Relaxed structures from a DFT study of the reaction O-SiMe2(NMe2)* + H2O → O-SiMe2(OH)* + HNMe2 (co-reactant's ligand exchange; following O-H* + SiMe2(NMe2)2 → O-SiMe2(NMe2)* + HNMe2; the grafted Si is bonded to one O of the surface) on α-cristobalite SiO2(101) with 4.9 single silanols per nm²

They can include metastable forms and reference structures, such as a clean host or a free molecule. Learned potentials proposed many of the starting structures, and made any amorphous part.

A slab (C4H29NO65Si33), relaxed in r2SCAN+rVV10 with the first 40 atoms held:
132
Lattice="12.8567 0 0 -2.0524 12.6918 0 0 0 27.5" pbc="T T F"
H 7.08 2.814 6
H 3.353 5.987 6
H -0.375 9.16 6
H 8.755 12.333 6
H 1.73 0.184 6.474
H 10.859 3.357 6.474
H 7.132 6.53 6.474
H 3.405 9.703 6.474
O 5.86 1.102 7.332
O 2.133 4.275 7.332
O 11.262 7.448 7.332
O 7.535 10.621 7.332
Si 6.589 2.542 7.355
Si 2.862 5.715 7.355
Si -0.866 8.888 7.355
Si 8.264 12.061 7.355
Si 2.254 0.295 7.843
O 9.267 0.518 7.773
Si 11.383 3.467 7.843
O 5.539 3.691 7.773
Si 7.656 6.64 7.843
O 1.812 6.864 7.773
Si 3.929 9.813 7.843
O 10.941 10.037 7.773
O 0 2.816 7.898
O 9.129 5.989 7.898
O 5.402 9.162 7.898
O 1.675 12.335 7.898
Si 5.232 0.017 8.345
O 2.383 1.84 8.29
Si 1.505 3.19 8.345
O 11.512 5.013 8.29
Si 10.634 6.363 8.345
O 7.785 8.186 8.29
Si 6.907 9.536 8.345
O 4.058 11.358 8.29
O 7.806 2.577 8.414
O 4.078 5.75 8.414
O 0.351 8.923 8.414
O 9.481 12.096 8.414
Si 9.104 1.72 8.847
Si 5.382 4.893 8.839
Si 10.774 11.237 8.85
O 10.408 2.673 8.864
O 6.679 5.852 8.863
Si 1.651 8.065 8.86
O 2.953 9.021 8.862
O -0.774 12.187 8.866
O 5.211 0.63 9.848
O 1.555 3.811 9.832
O 10.682 7.016 9.818
O 6.943 10.177 9.822
O 8.88 1.155 10.341
O 5.225 4.276 10.322
O 10.525 10.663 10.337
O 1.481 7.505 10.369
O 9.277 5.315 11.213
Si 4.628 0.391 11.336
O 0.146 2.118 11.262
Si 0.91 3.539 11.282
Si 10.038 6.743 11.264
O 5.462 8.57 11.268
Si 6.292 9.957 11.276
O 1.804 11.664 11.371
O -0.123 4.737 11.613
O 8.997 7.921 11.623
O 5.313 11.19 11.607
O 3.62 1.596 11.747
Si 9.449 1.344 11.844
Si 5.757 4.555 11.822
Si 1.965 7.679 11.91
O -0.316 10.174 11.949
Si 11.071 10.822 11.851
O 10.907 0.679 11.967
O 7.211 3.914 12.097
O 5.881 6.13 12.114
O 3.446 7.069 12.132
O 9.605 2.905 12.236
Si 8.762 4.275 12.348
O -1.644 12.372 12.287
O 5.832 0.447 12.414
Si 12.427 1.065 12.363
O 2.077 3.584 12.407
O 11.204 6.751 12.386
Si 4.995 7.46 12.353
O 2.052 9.229 12.353
O 7.468 9.938 12.384
Si 1.174 10.591 12.42
Si 3.449 2.82 12.783
O 4.694 3.845 12.81
Si -0.347 5.866 12.751
O 0.934 6.848 12.849
Si 8.77 9.059 12.754
O 10.059 10.03 12.841
Si 5.11 12.291 12.771
O 8.425 0.607 12.854
O 12.552 1.733 13.827
O 8.971 4.955 13.817
O 5.227 8 13.866
O 1.113 11.215 13.903
H 6.142 8.173 14.126
H 9.879 4.928 14.152
O -0.704 5.134 14.165
O 8.406 8.348 14.175
O 4.924 11.539 14.178
O 3.345 2.26 14.323
H -0.39 4.227 14.274
H 8.742 7.455 14.313
H 0.282 1.22 14.451
H 1.887 11.169 14.567
H -0.254 12.327 14.781
H 3.821 2.796 14.962
H 3.633 9.16 15.046
H 2.187 1.068 15.054
O 1.488 0.424 15.258
H 5.435 1.264 15.318
H 1.957 9.07 15.609
Si 4.414 11.777 15.718
H 7.136 1.435 15.754
C 2.946 9.484 15.827
N 2.865 10.953 15.862
C 6.213 0.901 15.993
H 5.862 9.982 16.58
H 3.285 9.074 16.786
H 0.99 10.943 16.807
C 5.68 11.026 16.842
H 6.631 11.557 16.755
C 1.976 11.395 16.942
H 1.847 12.476 16.912
H 5.938 1.152 17.019
H 2.35 11.106 17.933
H 5.37 11.063 17.888

A slab (C4H29NO65Si33), relaxed in r2SCAN+rVV10 with the first 40 atoms held:
132
Lattice="12.8567 0 0 -2.0524 12.6918 0 0 0 27.5" pbc="T T F"
H 7.08 2.814 6
H 3.353 5.987 6
H -0.375 9.16 6
H 8.755 12.333 6
H 1.73 0.184 6.474
H 10.859 3.357 6.474
H 7.132 6.53 6.474
H 3.405 9.703 6.474
O 5.86 1.102 7.332
O 2.133 4.275 7.332
O 11.262 7.448 7.332
O 7.535 10.621 7.332
Si 6.589 2.542 7.355
Si 2.862 5.715 7.355
Si -0.866 8.888 7.355
Si 8.264 12.061 7.355
Si 2.254 0.295 7.843
O 9.267 0.518 7.773
Si 11.383 3.467 7.843
O 5.539 3.691 7.773
Si 7.656 6.64 7.843
O 1.812 6.864 7.773
Si 3.929 9.813 7.843
O 10.941 10.037 7.773
O 0 2.816 7.898
O 9.129 5.989 7.898
O 5.402 9.162 7.898
O 1.675 12.335 7.898
Si 5.232 0.017 8.345
O 2.383 1.84 8.29
Si 1.505 3.19 8.345
O 11.512 5.013 8.29
Si 10.634 6.363 8.345
O 7.785 8.186 8.29
Si 6.907 9.536 8.345
O 4.058 11.358 8.29
O 7.806 2.577 8.414
O 4.078 5.75 8.414
O 0.351 8.923 8.414
O 9.481 12.096 8.414
Si 9.112 1.722 8.846
Si 10.776 11.238 8.846
O 10.408 2.682 8.862
Si 5.378 4.89 8.855
O 6.678 5.848 8.862
Si 1.651 8.062 8.852
O 2.95 9.024 8.865
O -0.772 12.186 8.867
O 5.21 0.625 9.845
O 1.534 3.865 9.803
O 10.672 7.018 9.817
O 6.908 10.173 9.83
O 8.974 1.144 10.347
O 5.208 4.293 10.348
O 1.468 7.468 10.343
O 10.532 10.662 10.335
O 0.197 2.144 11.239
O 9.198 5.371 11.219
Si 4.623 0.456 11.341
Si 0.904 3.601 11.256
Si 10.001 6.774 11.257
O 5.467 8.561 11.312
Si 6.27 9.964 11.296
O 1.787 11.731 11.442
O -0.173 4.761 11.594
O 8.993 7.985 11.598
O 3.619 1.666 11.695
O 5.285 11.191 11.653
Si 11.075 10.841 11.845
Si 9.496 1.395 11.859
Si 5.703 4.531 11.874
Si 1.955 7.657 11.876
O -0.32 10.163 11.967
O 10.964 0.789 12.132
O 7.174 3.908 12.126
O 3.428 7.052 12.115
O 9.594 2.967 12.211
O 5.841 6.108 12.184
O -1.603 12.394 12.243
O 2.079 3.703 12.35
O 2.056 9.222 12.261
O 5.844 0.504 12.398
Si 12.525 1.111 12.378
Si 8.715 4.313 12.352
O 11.159 6.77 12.388
Si 4.968 7.451 12.389
O 7.463 9.981 12.393
Si 1.186 10.572 12.381
Si -0.383 5.891 12.736
Si 8.767 9.101 12.749
O 8.45 0.638 12.823
Si 3.363 2.826 12.814
O 0.899 6.874 12.825
O 10.053 10.08 12.846
Si 5.113 12.344 12.778
O 4.665 3.794 12.868
O -0.074 1.774 13.841
O 8.942 4.98 13.826
O 5.147 8.015 13.899
O 1.243 11.134 13.917
H 0.854 1.814 14.132
H 9.855 4.952 14.146
O 2.92 2.234 14.238
O -0.743 5.184 14.16
H 6.057 8.151 14.193
O 8.425 8.375 14.169
O 4.924 11.711 14.237
H 8.749 7.476 14.294
H -0.317 4.342 14.355
H 0.857 10.571 14.592
H 3.498 1.612 14.778
H 7.516 1.743 14.793
H 2.105 12.424 14.965
H 7.743 12.444 15.191
H 7.64 10.7 15.443
O 4.24 0.481 15.577
H 5.198 0.525 15.833
C 7.297 11.668 15.817
Si 5.443 11.767 15.796
C 7.391 1.833 15.872
H 6.677 2.642 16.057
H 4.74 9.456 16.104
H 8.357 2.128 16.303
N 6.888 0.583 16.444
C 4.626 10.369 16.693
H 3.555 10.553 16.809
H 7.687 11.786 16.831
H 5.051 10.19 17.683
C 6.702 0.705 17.886
H 6.01 1.525 18.101
H 4.219 12.483 18.294
H 7.643 0.916 18.414

A slab (C4H29NO65Si33), relaxed in r2SCAN+rVV10 with the first 40 atoms held:
132
Lattice="12.8567 0 0 -2.0524 12.6918 0 0 0 27.5" pbc="T T F"
H 7.08 2.814 6
H 3.353 5.987 6
H -0.375 9.16 6
H 8.755 12.333 6
H 1.73 0.184 6.474
H 10.859 3.357 6.474
H 7.132 6.53 6.474
H 3.405 9.703 6.474
O 5.86 1.102 7.332
O 2.133 4.275 7.332
O 11.262 7.448 7.332
O 7.535 10.621 7.332
Si 6.589 2.542 7.355
Si 2.862 5.715 7.355
Si -0.866 8.888 7.355
Si 8.264 12.061 7.355
Si 2.254 0.294 7.843
O 9.266 0.518 7.774
Si 11.383 3.467 7.843
O 5.539 3.691 7.774
Si 7.656 6.64 7.843
O 1.812 6.864 7.774
Si 3.929 9.813 7.843
O 10.942 10.037 7.774
O 0 2.816 7.898
O 9.129 5.989 7.898
O 5.402 9.162 7.898
O 1.675 12.335 7.898
Si 5.232 0.017 8.345
O 2.383 1.84 8.29
Si 1.505 3.19 8.345
O 11.512 5.013 8.29
Si 10.634 6.363 8.345
O 7.785 8.186 8.29
Si 6.907 9.536 8.345
O 4.058 11.358 8.29
O 7.806 2.577 8.414
O 4.078 5.75 8.414
O 0.351 8.923 8.414
O 9.48 12.096 8.414
Si 9.111 1.722 8.845
Si 10.774 11.236 8.849
O 10.408 2.681 8.863
Si 5.378 4.891 8.852
O 6.679 5.849 8.863
Si 1.65 8.064 8.856
O 2.952 9.021 8.863
O -0.774 12.186 8.867
O 5.224 0.615 9.848
O 1.542 3.846 9.816
O 10.678 7.022 9.814
O 6.911 10.172 9.831
O 8.963 1.149 10.347
O 5.21 4.295 10.345
O 10.507 10.66 10.331
O 1.469 7.484 10.354
O 0.177 2.135 11.242
O 9.2 5.372 11.204
Si 10.003 6.776 11.249
Si 4.619 0.425 11.333
Si 0.901 3.583 11.266
O 5.461 8.571 11.316
Si 6.274 9.968 11.297
O 1.788 11.707 11.441
O -0.159 4.754 11.607
O 8.989 7.982 11.587
O 5.299 11.206 11.65
O 3.622 1.651 11.668
Si 11.078 10.821 11.836
Si 9.487 1.404 11.857
Si 5.708 4.539 11.868
Si 1.947 7.681 11.891
O -0.322 10.145 11.902
O 10.945 0.774 12.127
O 7.178 3.92 12.126
O 3.42 7.063 12.123
O 9.601 2.975 12.207
O 5.831 6.115 12.184
O -1.612 12.379 12.232
Si 8.722 4.321 12.344
O 2.051 9.237 12.295
O 5.824 0.492 12.414
Si 12.508 1.087 12.367
O 2.064 3.647 12.385
O 11.158 6.764 12.382
Si 4.959 7.46 12.39
O 7.463 9.976 12.398
Si 1.152 10.578 12.421
Si -0.381 5.895 12.737
Si 8.768 9.091 12.747
O 8.433 0.669 12.831
Si 3.386 2.802 12.788
O 0.899 6.873 12.829
O 10.054 10.068 12.844
Si 5.114 12.356 12.771
O 4.666 3.79 12.851
O -0.103 1.742 13.841
O 8.956 4.996 13.813
O 5.148 8.021 13.902
O 1.012 11.057 13.943
H 0.82 1.754 14.137
H 9.873 4.976 14.126
O 3.014 2.171 14.233
O -0.751 5.185 14.161
H 6.062 8.158 14.183
O 8.423 8.347 14.157
O 4.957 11.706 14.232
H -0.333 4.338 14.347
H 8.744 7.444 14.261
H 1.549 11.718 14.42
H 3.609 1.539 14.681
H 8.459 1.505 15.394
H 3.701 9.818 15.363
H 7.831 11.384 15.41
O 4.149 0.136 15.663
H 6.911 9.946 15.829
Si 5.477 11.967 15.765
H 6.805 1.63 15.994
C 7.746 1.086 16.107
C 7.033 11.006 16.057
H 2.889 12.329 16.068
H 3.433 0.043 16.299
C 3.68 10.014 16.434
N 4.112 11.391 16.711
H 2.656 9.868 16.79
H 4.323 9.278 16.932
H 8.135 1.277 17.108
H 7.379 11.094 17.09
C 4.125 11.664 18.147
H 6.451 0.011 18.334
H 3.129 11.494 18.567
H 4.825 11.014 18.689

A slab (C2H22O65Si33), relaxed in r2SCAN+rVV10 with the first 40 atoms held:
122
Lattice="12.8567 0 0 -2.0524 12.6918 0 0 0 27.5" pbc="T T F"
H 7.08 2.814 6
H 3.353 5.987 6
H -0.375 9.16 6
H 8.755 12.333 6
H 1.73 0.184 6.474
H 10.859 3.357 6.474
H 7.132 6.53 6.474
H 3.405 9.703 6.474
O 5.86 1.102 7.332
O 2.133 4.275 7.332
O 11.262 7.448 7.332
O 7.535 10.621 7.332
Si 6.589 2.542 7.355
Si 2.862 5.715 7.355
Si -0.866 8.888 7.355
Si 8.264 12.061 7.355
Si 2.254 0.295 7.843
O 9.267 0.518 7.773
Si 11.383 3.467 7.843
O 5.539 3.691 7.773
Si 7.656 6.64 7.843
O 1.812 6.864 7.773
Si 3.929 9.813 7.843
O 10.941 10.037 7.773
O 0 2.816 7.898
O 9.129 5.989 7.898
O 5.402 9.162 7.898
O 1.675 12.335 7.898
Si 5.232 0.017 8.345
O 2.383 1.84 8.29
Si 1.505 3.19 8.345
O 11.512 5.013 8.29
Si 10.634 6.363 8.345
O 7.785 8.186 8.29
Si 6.907 9.536 8.345
O 4.058 11.358 8.29
O 7.806 2.577 8.414
O 4.078 5.75 8.414
O 0.351 8.923 8.414
O 9.481 12.096 8.414
Si 9.109 1.722 8.846
O 10.408 2.68 8.861
Si 5.378 4.891 8.854
O 6.678 5.849 8.864
Si 1.648 8.065 8.851
O 2.954 9.017 8.866
Si 10.777 11.237 8.853
O -0.773 12.189 8.864
O 5.267 0.622 9.84
O 1.54 3.835 9.822
O 10.668 7.016 9.817
O 6.897 10.161 9.836
O 8.943 1.149 10.342
O 1.433 7.489 10.346
O 10.548 10.674 10.349
O 5.193 4.31 10.351
O 0.131 2.13 11.225
O 9.168 5.371 11.2
Si 4.612 0.383 11.293
Si 0.882 3.564 11.263
Si 9.984 6.768 11.251
O 5.457 8.546 11.327
Si 6.261 9.957 11.303
O 1.754 11.671 11.29
O 3.596 1.604 11.597
O -0.162 4.748 11.602
O 8.981 7.981 11.593
O 5.278 11.184 11.662
Si 9.435 1.403 11.863
Si 5.671 4.517 11.886
Si 1.909 7.67 11.882
Si 11.065 10.849 11.874
O -0.324 10.208 12.028
O 10.894 0.77 12.126
O 7.148 3.918 12.132
O 3.382 7.044 12.088
O 9.568 2.976 12.206
Si 8.692 4.323 12.347
O 5.777 6.088 12.252
O 2.04 9.224 12.299
O -1.654 12.408 12.281
O 5.757 0.415 12.435
Si 12.447 1.11 12.372
O 2.044 3.594 12.39
O 11.139 6.745 12.383
Si 4.912 7.443 12.381
O 7.446 9.964 12.402
Si 1.2 10.606 12.385
Si 3.362 2.723 12.745
Si -0.402 5.875 12.742
O 8.361 0.683 12.817
O 4.628 3.727 12.839
O 0.869 6.871 12.831
Si 8.753 9.086 12.757
O 10.033 10.07 12.849
Si 5.081 12.328 12.8
O -0.182 1.816 13.827
O 8.922 5.011 13.809
O 5.021 8.04 13.901
O 1.359 11.262 13.859
H 9.829 4.969 14.145
H 0.721 1.773 14.17
O 3.019 1.982 14.157
O -0.757 5.149 14.157
H 5.918 8.162 14.238
O 8.404 8.346 14.165
H 3.344 1.079 14.259
H -0.42 4.256 14.289
H 8.725 7.444 14.281
O 5.003 11.682 14.255
H 1.937 10.745 14.463
H 3.649 9.16 14.824
O 3.285 9.929 15.291
Si 4.415 11.083 15.657
H 4.699 0.066 15.998
H 6.421 9.668 15.994
C 5.844 10.374 16.595
C 3.503 12.401 16.575
H 6.202 0.566 16.774
H 6.531 11.17 16.892
H 5.512 9.86 17.5
H 3.127 12.031 17.53

A slab (C2H22O65Si33), relaxed in r2SCAN+rVV10 with the first 40 atoms held:
122
Lattice="12.8567 0 0 -2.0524 12.6918 0 0 0 27.5" pbc="T T F"
H 7.08 2.814 6
H 3.353 5.987 6
H -0.375 9.16 6
H 8.755 12.333 6
H 1.73 0.184 6.474
H 10.859 3.357 6.474
H 7.132 6.53 6.474
H 3.405 9.703 6.474
O 5.86 1.102 7.332
O 2.133 4.275 7.332
O 11.262 7.448 7.332
O 7.535 10.621 7.332
Si 6.589 2.542 7.355
Si 2.862 5.715 7.355
Si -0.866 8.888 7.355
Si 8.264 12.061 7.355
Si 2.254 0.295 7.843
O 9.267 0.518 7.773
Si 11.383 3.467 7.843
O 5.539 3.691 7.773
Si 7.656 6.64 7.843
O 1.812 6.864 7.773
Si 3.929 9.813 7.843
O 10.941 10.037 7.773
O 0 2.816 7.898
O 9.129 5.989 7.898
O 5.402 9.162 7.898
O 1.675 12.335 7.898
Si 5.232 0.017 8.345
O 2.383 1.84 8.29
Si 1.505 3.19 8.345
O 11.512 5.013 8.29
Si 10.634 6.363 8.345
O 7.785 8.186 8.29
Si 6.907 9.536 8.345
O 4.058 11.358 8.29
O 7.806 2.577 8.414
O 4.078 5.75 8.414
O 0.351 8.923 8.414
O 9.481 12.096 8.414
Si 9.109 1.723 8.847
Si 1.643 8.063 8.848
Si 10.781 11.239 8.849
O 10.408 2.679 8.862
Si 5.377 4.892 8.858
O 6.679 5.848 8.862
O 2.953 9.012 8.867
O -0.773 12.193 8.864
O 5.28 0.634 9.838
O 1.544 3.837 9.819
O 10.662 7.021 9.817
O 6.903 10.125 9.85
O 8.95 1.15 10.347
O 1.363 7.485 10.327
O 10.586 10.67 10.349
O 5.2 4.318 10.359
O 0.122 2.137 11.215
O 9.208 5.362 11.218
O 1.83 11.619 11.25
Si 4.637 0.359 11.29
Si 0.891 3.561 11.261
Si 10.016 6.763 11.264
Si 6.303 9.928 11.335
O 5.527 8.52 11.452
O 3.595 1.546 11.63
O -0.148 4.741 11.615
O 9.007 7.967 11.641
O 5.315 11.162 11.664
Si 1.939 7.621 11.832
Si 9.447 1.395 11.867
Si 5.68 4.512 11.898
O 3.403 6.959 11.868
Si -1.732 10.87 11.862
O -0.267 10.229 12.044
O 10.906 0.755 12.132
O 7.165 3.913 12.118
O 9.577 2.962 12.227
O 5.77 6.063 12.32
O 2.094 9.174 12.259
O -1.612 12.429 12.258
O 5.777 0.378 12.442
Si 12.461 1.114 12.364
O 2.058 3.569 12.38
Si 8.704 4.316 12.355
O 11.186 6.758 12.379
Si 4.858 7.401 12.429
O 7.523 10.002 12.403
Si 1.278 10.561 12.351
Si 3.371 2.698 12.749
O 8.379 0.662 12.826
O 4.653 3.675 12.833
Si -0.367 5.877 12.75
O 0.926 6.843 12.831
Si 8.827 9.117 12.76
O 10.102 10.098 12.848
Si 5.103 12.299 12.798
O -0.169 1.804 13.825
O 8.921 5.004 13.819
O 1.447 11.224 13.833
O 4.66 7.903 13.932
H 0.738 1.769 14.161
O 3.001 1.999 14.176
H 9.829 4.987 14.153
O -0.74 5.169 14.169
O 8.567 8.45 14.23
H -0.377 4.291 14.332
H 8.624 7.49 14.3
H 2.248 10.985 14.309
O 4.971 11.633 14.259
H 3.402 1.144 14.359
H 5.261 8.494 14.433
H 8.083 11.923 14.569
H 7.128 9.233 15.048
O 6.242 9.529 15.323
Si 5.94 11.142 15.51
C 7.542 12.07 15.507
H 9.436 0.452 15.625
H 8.181 11.73 16.325
H 4.037 10.704 16.992
C 4.927 11.336 17.041
H 4.602 12.369 17.178
H 5.491 11.036 17.926

A slab (C2H22O65Si33), relaxed in r2SCAN+rVV10 with the first 40 atoms held:
122
Lattice="12.8567 0 0 -2.0524 12.6918 0 0 0 27.5" pbc="T T F"
H 7.08 2.814 6
H 3.353 5.987 6
H -0.375 9.16 6
H 8.755 12.333 6
H 1.73 0.184 6.474
H 10.859 3.357 6.474
H 7.132 6.53 6.474
H 3.405 9.703 6.474
O 5.86 1.102 7.332
O 2.133 4.275 7.332
O 11.262 7.448 7.332
O 7.535 10.621 7.332
Si 6.589 2.542 7.355
Si 2.862 5.715 7.355
Si -0.866 8.888 7.355
Si 8.264 12.061 7.355
Si 2.254 0.295 7.843
O 9.267 0.518 7.773
Si 11.383 3.467 7.843
O 5.539 3.691 7.773
Si 7.656 6.64 7.843
O 1.812 6.864 7.773
Si 3.929 9.813 7.843
O 10.941 10.037 7.773
O 0 2.816 7.898
O 9.129 5.989 7.898
O 5.402 9.162 7.898
O 1.675 12.335 7.898
Si 5.232 0.017 8.345
O 2.383 1.84 8.29
Si 1.505 3.19 8.345
O 11.512 5.013 8.29
Si 10.634 6.363 8.345
O 7.785 8.186 8.29
Si 6.907 9.536 8.345
O 4.058 11.358 8.29
O 7.806 2.577 8.414
O 4.078 5.75 8.414
O 0.351 8.923 8.414
O 9.481 12.096 8.414
Si 1.648 8.062 8.85
Si 10.776 11.238 8.844
Si 9.111 1.721 8.85
O 10.409 2.68 8.862
Si 5.379 4.891 8.855
O 6.679 5.849 8.861
O 2.949 9.023 8.866
O -0.771 12.185 8.868
O 5.201 0.617 9.839
O 1.561 3.856 9.81
O 10.69 7.022 9.813
O 6.894 10.175 9.834
O 1.45 7.463 10.337
O 10.527 10.662 10.331
O 8.969 1.15 10.355
O 5.216 4.306 10.354
O 0.267 2.104 11.232
O 9.252 5.338 11.198
Si 0.948 3.571 11.268
Si 10.038 6.751 11.255
Si 6.316 9.954 11.327
Si 4.678 0.459 11.353
O 5.522 8.546 11.351
O -0.141 4.712 11.619
O 9.019 7.945 11.613
O 1.888 11.72 11.553
O 3.647 1.647 11.702
Si -1.743 10.815 11.826
O 5.327 11.158 11.754
Si 9.532 1.381 11.859
Si 5.739 4.529 11.875
Si 1.977 7.62 11.859
O -0.268 10.154 11.876
O 3.454 7.006 12.029
O 11.009 0.771 12.066
O 7.211 3.901 12.095
O 9.632 2.95 12.227
O 5.871 6.098 12.222
O 5.954 0.591 12.325
Si 8.752 4.297 12.34
O 2.088 9.18 12.272
O -1.563 12.361 12.256
Si 12.561 1.078 12.359
O 2.113 3.666 12.381
O 11.206 6.746 12.375
Si 4.97 7.431 12.392
O 7.539 9.968 12.386
Si 1.215 10.526 12.388
Si -0.35 5.86 12.743
Si 3.416 2.807 12.819
O 0.942 6.831 12.826
Si 8.825 9.068 12.764
O 10.131 10.028 12.843
Si 5.157 12.377 12.806
O 8.532 0.61 12.857
O 4.712 3.776 12.869
O -0.075 1.746 13.828
O 8.958 4.992 13.803
O 5.012 7.986 13.912
O 1.157 11.004 13.96
H 0.837 1.752 14.157
H 9.859 4.95 14.155
O -0.717 5.173 14.175
O 8.512 8.356 14.19
O 3.032 2.186 14.258
H 8.72 7.418 14.266
H 5.862 8.254 14.274
O 4.842 11.855 14.297
H -0.31 4.323 14.372
H 0.746 10.383 14.567
H 3.655 1.554 14.687
H 6.783 2.253 14.84
H 2.075 12.188 14.843
O 4.618 0.239 15.245
Si 4.168 12.668 15.571
C 6.965 1.66 15.741
H 8.045 1.607 15.892
H 6.529 2.198 16.585
H 3.923 10.597 16.866
C 4.374 11.575 17.047
H 5.431 11.413 17.267
H 3.904 12.008 17.932

A slab (C2H22O65Si33), relaxed in r2SCAN+rVV10 with the first 40 atoms held:
122
Lattice="12.8567 0 0 -2.0524 12.6918 0 0 0 27.5" pbc="T T F"
H 7.08 2.814 6
H 3.353 5.987 6
H -0.375 9.16 6
H 8.755 12.333 6
H 1.73 0.184 6.474
H 10.859 3.357 6.474
H 7.132 6.53 6.474
H 3.405 9.703 6.474
O 5.86 1.102 7.332
O 2.133 4.275 7.332
O 11.262 7.448 7.332
O 7.535 10.621 7.332
Si 6.589 2.542 7.355
Si 2.862 5.715 7.355
Si -0.866 8.888 7.355
Si 8.264 12.061 7.355
Si 2.254 0.294 7.843
O 9.266 0.518 7.774
Si 11.383 3.467 7.843
O 5.539 3.691 7.774
Si 7.656 6.64 7.843
O 1.812 6.864 7.774
Si 3.929 9.813 7.843
O 10.942 10.037 7.774
O 0 2.816 7.898
O 9.129 5.989 7.898
O 5.402 9.162 7.898
O 1.675 12.335 7.898
Si 5.232 0.017 8.345
O 2.383 1.84 8.29
Si 1.505 3.19 8.345
O 11.512 5.013 8.29
Si 10.634 6.363 8.345
O 7.785 8.186 8.29
Si 6.907 9.536 8.345
O 4.058 11.358 8.29
O 7.806 2.577 8.414
O 4.078 5.75 8.414
O 0.351 8.923 8.414
O 9.48 12.096 8.414
Si 9.109 1.722 8.846
O 10.408 2.68 8.862
Si 5.378 4.891 8.853
O 6.678 5.85 8.864
Si 1.648 8.065 8.851
O 2.954 9.017 8.866
Si 10.777 11.238 8.853
O -0.774 12.19 8.864
O 5.263 0.625 9.839
O 1.538 3.837 9.821
O 10.665 7.018 9.817
O 6.895 10.167 9.833
O 8.946 1.143 10.341
O 5.199 4.308 10.35
O 1.438 7.483 10.343
O 10.555 10.67 10.348
O 0.126 2.145 11.234
O 9.169 5.383 11.212
Si 4.61 0.399 11.296
Si 0.88 3.576 11.265
Si 9.984 6.779 11.253
O 5.456 8.559 11.329
Si 6.259 9.969 11.302
O 1.748 11.69 11.306
O 3.601 1.626 11.6
O -0.158 4.766 11.603
O 8.984 7.995 11.595
O 5.276 11.195 11.665
Si 9.44 1.404 11.86
Si 5.68 4.523 11.882
Si 1.918 7.674 11.876
Si 11.073 10.854 11.872
O -0.318 10.211 12.036
O 10.898 0.77 12.13
O 7.154 3.92 12.137
O 3.39 7.046 12.09
O 9.575 2.978 12.19
O 5.791 6.097 12.234
O 2.054 9.231 12.275
O -1.645 12.415 12.266
O 5.761 0.436 12.432
Si 12.451 1.113 12.374
O 2.043 3.611 12.391
Si 8.699 4.323 12.35
O 11.143 6.762 12.383
Si 4.921 7.446 12.377
O 7.448 9.981 12.398
Si 1.208 10.607 12.39
Si 3.364 2.745 12.746
Si -0.398 5.893 12.742
O 8.366 0.69 12.819
O 4.631 3.748 12.84
O 0.876 6.885 12.832
Si 8.754 9.104 12.755
O 10.037 10.083 12.85
Si 5.08 12.342 12.8
O -0.174 1.8 13.835
O 8.936 4.99 13.819
O 5.039 8.03 13.902
O 1.379 11.231 13.874
H 9.846 4.954 14.145
H 0.732 1.758 14.172
O 3.017 2.016 14.162
O -0.76 5.175 14.159
H 5.939 8.137 14.239
O 8.391 8.373 14.165
H 3.407 1.148 14.315
H -0.379 4.307 14.327
H 8.77 7.503 14.328
O 4.986 11.707 14.259
H 1.966 10.704 14.461
H 3.7 9.13 14.812
O 3.321 9.893 15.279
Si 4.432 11.062 15.653
H 6.494 9.718 15.909
H 2.587 12.627 16.089
C 5.892 10.364 16.551
C 3.501 12.337 16.613
H 6.155 0.544 16.762
H 6.547 11.172 16.886
H 5.589 9.79 17.429
H 3.21 11.957 17.594
